Relaxed structures: Pm-3m PbTiO3(100) on F-43m AlSb(100)

5 cells of PbTiO3(100) on 4 of AlSb(100), with [02-1] along [01-1]; the film is strained by −0.8% and −0.8% in the plane and +2.1% along its normal. The learned potential PET-MAD placed the film on the substrate, for up to three pairs of terminations. DFT then relaxed up to 6 Å on each side of the interface, with the rest of the substrate held and the rest of the film rigid, and the same atoms of each slab alone.

The strained slab of Pm-3m PbTiO3(100) alone (75 O, 25 Pb and 25 Ti atoms), relaxed in r2SCAN+rVV10:
125
Lattice="0 8.7189 0 -8.7189 0 0 0 0 32" pbc="T T F"
O -8.22 1.097 7.01
O -1.246 4.585 7.016
O -6.485 6.324 7.04
O -2.993 8.071 7.042
O -5.622 0.217 7.064
O -2.138 1.962 7.063
O -4.739 2.838 7.051
O -7.362 3.707 7.072
O -3.885 5.449 7.068
O -0.389 7.195 7.058
Ti -1.141 0.283 7.226
Ti -6.394 2.021 7.231
Ti -2.883 3.764 7.226
Ti -8.139 5.515 7.229
Ti -4.636 7.254 7.228
O -1.231 0.225 9.046
O -2.979 3.717 9.047
Pb -3.698 1.203 9.068
O -6.482 1.96 9.052
Pb -0.207 2.954 9.141
Pb -5.442 4.686 9.057
O -8.227 5.455 9.051
Pb -1.961 6.443 9.116
O -4.732 7.196 9.051
Pb -7.18 8.17 9.112
O -5.624 0.212 11.037
O -8.193 1.101 11.026
O -2.129 1.96 11.031
O -4.704 2.845 11.019
O -7.37 3.698 11.029
O -1.216 4.585 11.02
O -3.873 5.446 11.033
O -6.448 6.333 11.021
O -0.391 7.187 11.032
O -2.958 8.071 11.014
Ti -1.123 0.325 11.139
Ti -6.345 2.062 11.139
Ti -2.87 3.809 11.137
Ti -8.095 5.555 11.139
Ti -4.608 7.293 11.137
O -1.216 0.236 13.018
O -6.447 1.979 13.018
O -2.96 3.723 13.018
O -8.191 5.467 13.018
O -4.703 7.211 13.018
Pb -3.656 1.247 13.232
Pb -0.169 2.991 13.232
Pb -5.4 4.734 13.232
Pb -1.913 6.478 13.232
Pb -7.144 8.222 13.232
O -5.593 0.233 14.999
O -8.162 1.124 14.997
O -2.105 1.977 14.999
O -4.674 2.868 14.997
O -7.337 3.721 14.999
O -1.187 4.612 14.997
O -3.849 5.465 14.999
O -6.418 6.356 14.997
O -0.362 7.208 14.999
O -2.931 8.099 14.997
Ti -1.1 0.325 15.181
Ti -6.331 2.069 15.181
Ti -2.843 3.813 15.181
Ti -8.075 5.557 15.181
Ti -4.587 7.3 15.181
O -1.216 0.236 17.028
O -6.447 1.979 17.028
O -2.96 3.723 17.028
O -8.191 5.467 17.028
O -4.703 7.211 17.028
Pb -3.656 1.247 17.242
Pb -0.169 2.991 17.242
Pb -5.4 4.734 17.242
Pb -1.913 6.478 17.242
Pb -7.144 8.222 17.242
O -5.593 0.233 19.009
O -8.162 1.124 19.007
O -2.105 1.977 19.009
O -4.674 2.868 19.007
O -7.337 3.721 19.009
O -1.187 4.612 19.007
O -3.849 5.465 19.009
O -6.418 6.356 19.007
O -0.362 7.208 19.009
O -2.931 8.099 19.007
Ti -1.1 0.325 19.191
Ti -6.331 2.069 19.191
Ti -2.843 3.813 19.191
Ti -8.075 5.557 19.191
Ti -4.587 7.3 19.191
O -1.229 0.232 21.079
Pb -3.588 1.279 21.13
O -6.46 1.976 21.079
Pb -0.101 3.023 21.13
O -2.973 3.72 21.079
Pb -5.332 4.766 21.13
O -8.204 5.464 21.079
Pb -1.844 6.51 21.13
O -4.716 7.207 21.079
Pb -7.076 8.254 21.13
O -5.63 0.219 23.113
O -8.155 1.126 23.064
O -2.143 1.963 23.113
O -4.667 2.87 23.064
O -7.374 3.706 23.113
O -1.18 4.614 23.064
O -3.886 5.45 23.113
O -6.411 6.358 23.064
O -0.399 7.194 23.113
O -2.923 8.101 23.064
Ti -1.062 0.336 23.161
Ti -6.293 2.08 23.161
Ti -2.805 3.824 23.161
Ti -8.037 5.568 23.161
Ti -4.549 7.311 23.161
O -1.276 0.22 25.029
Pb -3.389 1.352 25.041
O -6.507 1.964 25.029
Pb -8.62 3.096 25.041
O -3.02 3.708 25.029
Pb -5.133 4.84 25.041
O -8.251 5.452 25.029
Pb -1.645 6.584 25.041
O -4.763 7.196 25.029
Pb -6.877 8.327 25.041

The interface (32 Al, 75 O, 25 Pb, 32 Sb and 25 Ti atoms), relaxed in r2SCAN+rVV10:
189
Lattice="0 8.7189 0 -8.7189 0 0 0 0 56" pbc="T T F"
Sb -6.259 0.012 6.63
Sb -2.444 0.012 6.624
Sb -6.804 4.372 6.624
Sb -1.899 4.371 6.63
Al -8.712 0.039 7.362
Al -4.352 4.399 7.362
Al -6.523 2.194 8.21
Al -2.176 2.189 8.21
Al -6.535 6.549 8.21
Al -2.163 6.553 8.21
Sb -8.709 2.143 9.802
Sb -4.35 2.217 9.808
Sb -4.349 6.503 9.802
Sb -8.709 6.577 9.808
Al -4.359 0 11.34
Al 0 0 11.34
Al -4.359 4.359 11.34
Al 0 4.359 11.34
Sb -6.539 0 12.881
Sb -2.18 0 12.881
Sb -6.539 4.359 12.881
Sb -2.18 4.359 12.881
Al -6.539 2.18 14.423
Al -2.18 2.18 14.423
Al -6.539 6.539 14.423
Al -2.18 6.539 14.423
Sb -4.359 2.18 15.964
Sb 0 2.18 15.964
Sb -4.359 6.539 15.964
Sb 0 6.539 15.964
Al -4.359 0 17.505
Al 0 0 17.505
Al -4.359 4.359 17.505
Al 0 4.359 17.505
Sb -6.539 0 19.046
Sb -2.18 0 19.046
Sb -6.539 4.359 19.046
Sb -2.18 4.359 19.046
Al -6.539 2.18 20.588
Al -2.18 2.18 20.588
Al -6.539 6.539 20.588
Al -2.18 6.539 20.588
Sb -4.359 2.18 22.129
Sb 0 2.18 22.129
Sb -4.359 6.539 22.129
Sb 0 6.539 22.129
Al -4.359 0 23.67
Al 0 0 23.67
Al -4.359 4.359 23.67
Al 0 4.359 23.67
Sb -6.533 0.037 25.23
Sb -2.183 0.007 25.163
Sb -6.546 4.327 25.233
Sb -2.173 4.348 25.165
Al -2.149 2.176 26.721
Al -6.558 6.543 26.736
Al -2.173 6.537 26.681
Al -6.532 2.18 26.885
Sb -4.34 6.269 28.202
Sb -0.029 6.861 28.239
Sb -4.249 2.235 28.366
Sb -0.073 2.156 28.389
Al -0.709 4.591 29.415
Al -3.65 8.525 29.433
O -1.508 4.71 30.92
O -2.99 8.263 30.985
Pb -5.822 0.936 31.516
O -8.158 1.259 31.533
O -5.052 3.137 31.523
Pb -7.069 4.35 31.506
Pb -3.738 5.873 31.507
O -6.508 6.561 31.521
Pb -2.12 2.385 31.602
Pb -0.308 7.747 31.555
O -3.027 4.004 33.217
O -2.186 6.604 33.19
O -1.328 0.488 33.257
O -3.914 1.365 33.251
O -0.533 3.131 33.262
O -8.297 5.675 33.305
O -4.719 7.471 33.343
Ti -8.267 1.52 33.43
Ti -4.718 3.225 33.447
O -5.748 4.828 33.447
Ti -6.444 6.764 33.372
O -6.512 2.156 33.482
O -7.466 8.317 33.472
Ti -3.028 8.435 33.542
Ti -1.25 4.973 33.563
O -3.042 8.375 35.349
O -8.373 1.359 35.394
O -4.786 3.115 35.382
O -1.349 4.881 35.356
O -6.552 6.572 35.413
Pb -5.628 0.755 35.505
Pb -7.219 4.236 35.472
Pb -0.194 7.664 35.492
Pb -2.025 2.355 35.588
Pb -3.901 5.908 35.582
O -1.305 0.54 37.332
O -3.967 1.393 37.334
O -6.536 2.284 37.332
O -0.48 3.136 37.334
O -3.049 4.027 37.332
O -5.711 4.88 37.334
O -8.28 5.771 37.332
O -2.224 6.624 37.334
O -4.793 7.515 37.332
O -7.455 8.368 37.334
Ti -8.193 1.485 37.516
Ti -4.705 3.229 37.516
Ti -1.218 4.972 37.516
Ti -6.449 6.716 37.516
Ti -2.962 8.46 37.516
O -8.309 1.395 39.363
O -4.822 3.139 39.363
O -1.334 4.883 39.363
O -6.565 6.626 39.363
O -3.078 8.37 39.363
Pb -5.518 0.663 39.577
Pb -2.031 2.406 39.577
Pb -7.262 4.15 39.577
Pb -3.775 5.894 39.577
Pb -0.287 7.638 39.577
O -1.305 0.54 41.342
O -3.967 1.393 41.344
O -6.536 2.284 41.342
O -0.48 3.136 41.344
O -3.049 4.027 41.342
O -5.711 4.88 41.344
O -8.28 5.771 41.342
O -2.224 6.624 41.344
O -4.793 7.515 41.342
O -7.455 8.368 41.344
Ti -8.193 1.485 41.526
Ti -4.705 3.229 41.526
Ti -1.218 4.972 41.526
Ti -6.449 6.716 41.526
Ti -2.962 8.46 41.526
O -8.309 1.395 43.373
O -4.822 3.139 43.373
O -1.334 4.883 43.373
O -6.565 6.626 43.373
O -3.078 8.37 43.373
Pb -5.518 0.663 43.587
Pb -2.031 2.406 43.587
Pb -7.262 4.15 43.587
Pb -3.775 5.894 43.587
Pb -0.287 7.638 43.587
O -1.289 0.539 45.358
O -3.931 1.407 45.351
Ti -8.205 1.492 45.401
O -6.52 2.283 45.358
Ti -4.718 3.236 45.401
O -0.443 3.151 45.351
O -3.032 4.027 45.358
O -5.674 4.894 45.351
Ti -1.23 4.979 45.401
O -8.264 5.771 45.358
O -2.187 6.638 45.351
Ti -6.461 6.723 45.401
O -4.776 7.514 45.358
O -7.418 8.382 45.351
Ti -2.974 8.467 45.401
O -8.266 1.404 47.386
O -4.778 3.148 47.386
O -1.291 4.892 47.386
O -6.522 6.635 47.386
O -3.034 8.379 47.386
Pb -5.561 0.689 47.563
Pb -2.073 2.433 47.563
Pb -7.304 4.177 47.563
Pb -3.817 5.921 47.563
Pb -0.329 7.665 47.563
Ti -8.204 1.536 49.237
Ti -4.717 3.28 49.237
Ti -1.229 5.024 49.237
Ti -6.461 6.768 49.237
Ti -2.973 8.511 49.237
O -1.282 0.528 49.375
O -3.91 1.399 49.366
O -6.514 2.272 49.375
O -0.422 3.142 49.366
O -3.026 4.015 49.375
O -5.654 4.886 49.366
O -8.258 5.759 49.375
O -2.166 6.63 49.366
O -4.77 7.503 49.375
O -7.397 8.374 49.366

The strained slab of Pm-3m PbTiO3(100) alone (75 O, 25 Pb and 25 Ti atoms), relaxed in r2SCAN+rVV10:
125
Lattice="0 8.7189 0 -8.7189 0 0 0 0 32" pbc="T T F"
Pb -5.296 0.781 7.089
O -8.391 1.365 7.056
Pb -1.809 2.525 7.089
O -4.903 3.108 7.056
Pb -7.04 4.269 7.089
O -1.415 4.852 7.056
Pb -3.553 6.013 7.089
O -6.647 6.595 7.056
Pb -0.065 7.756 7.089
O -3.159 8.34 7.056
O -4.023 1.366 8.949
O -0.535 3.11 8.949
O -5.767 4.854 8.949
O -2.279 6.597 8.949
O -7.511 8.341 8.949
O -1.314 0.516 8.965
Ti -8.17 1.498 8.999
O -6.545 2.26 8.966
Ti -4.682 3.241 8.999
O -3.058 4.004 8.966
Ti -1.195 4.985 8.999
O -8.289 5.748 8.965
Ti -6.426 6.729 8.999
O -4.802 7.491 8.966
Ti -2.938 8.473 8.999
O -8.346 1.377 10.966
O -4.859 3.12 10.966
O -1.371 4.864 10.966
O -6.602 6.608 10.966
O -3.115 8.352 10.966
Pb -5.446 0.707 11.05
Pb -1.959 2.451 11.05
Pb -7.19 4.195 11.05
Pb -3.702 5.939 11.05
Pb -0.215 7.682 11.05
O -1.304 0.545 12.885
O -3.966 1.397 12.887
O -6.535 2.288 12.885
O -0.478 3.141 12.887
O -3.047 4.032 12.885
O -5.71 4.885 12.887
O -8.279 5.776 12.885
O -2.222 6.629 12.887
O -4.791 7.52 12.885
O -7.453 8.373 12.887
Ti -8.191 1.49 13.069
Ti -4.704 3.233 13.069
Ti -1.216 4.977 13.069
Ti -6.448 6.721 13.069
Ti -2.96 8.465 13.069
O -8.308 1.4 14.916
O -4.82 3.144 14.916
O -1.333 4.888 14.916
O -6.564 6.631 14.916
O -3.076 8.375 14.916
Pb -5.517 0.667 15.13
Pb -2.029 2.411 15.13
Pb -7.261 4.155 15.13
Pb -3.773 5.899 15.13
Pb -0.285 7.643 15.13
O -1.304 0.545 16.895
O -3.966 1.397 16.897
O -6.535 2.288 16.895
O -0.478 3.141 16.897
O -3.047 4.032 16.895
O -5.71 4.885 16.897
O -8.279 5.776 16.895
O -2.222 6.629 16.897
O -4.791 7.52 16.895
O -7.453 8.373 16.897
Ti -8.191 1.49 17.079
Ti -4.704 3.233 17.079
Ti -1.216 4.977 17.079
Ti -6.448 6.721 17.079
Ti -2.96 8.465 17.079
O -8.308 1.4 18.926
O -4.82 3.144 18.926
O -1.333 4.888 18.926
O -6.564 6.631 18.926
O -3.076 8.375 18.926
Pb -5.517 0.667 19.14
Pb -2.029 2.411 19.14
Pb -7.261 4.155 19.14
Pb -3.773 5.899 19.14
Pb -0.285 7.643 19.14
O -1.287 0.544 20.911
O -3.929 1.412 20.904
O -6.518 2.288 20.911
O -0.442 3.155 20.904
O -3.031 4.032 20.911
O -5.673 4.899 20.904
O -8.262 5.775 20.911
O -2.185 6.643 20.904
O -4.775 7.519 20.911
O -7.417 8.387 20.904
Ti -8.204 1.496 20.953
Ti -4.716 3.24 20.953
Ti -1.229 4.984 20.953
Ti -6.46 6.728 20.953
Ti -2.972 8.472 20.953
O -8.264 1.409 22.939
O -4.777 3.153 22.939
O -1.289 4.896 22.939
O -6.52 6.64 22.939
O -3.033 8.384 22.939
Pb -5.559 0.694 23.116
Pb -2.072 2.438 23.116
Pb -7.303 4.182 23.116
Pb -3.815 5.926 23.116
Pb -0.328 7.669 23.116
Ti -8.203 1.541 24.789
Ti -4.715 3.285 24.789
Ti -1.228 5.029 24.789
Ti -6.459 6.772 24.789
Ti -2.971 8.516 24.789
O -1.281 0.532 24.928
O -3.908 1.403 24.919
O -6.512 2.276 24.928
O -0.421 3.147 24.919
O -3.025 4.02 24.928
O -5.652 4.891 24.919
O -8.256 5.764 24.928
O -2.164 6.635 24.919
O -4.769 7.508 24.928
O -7.396 8.379 24.919
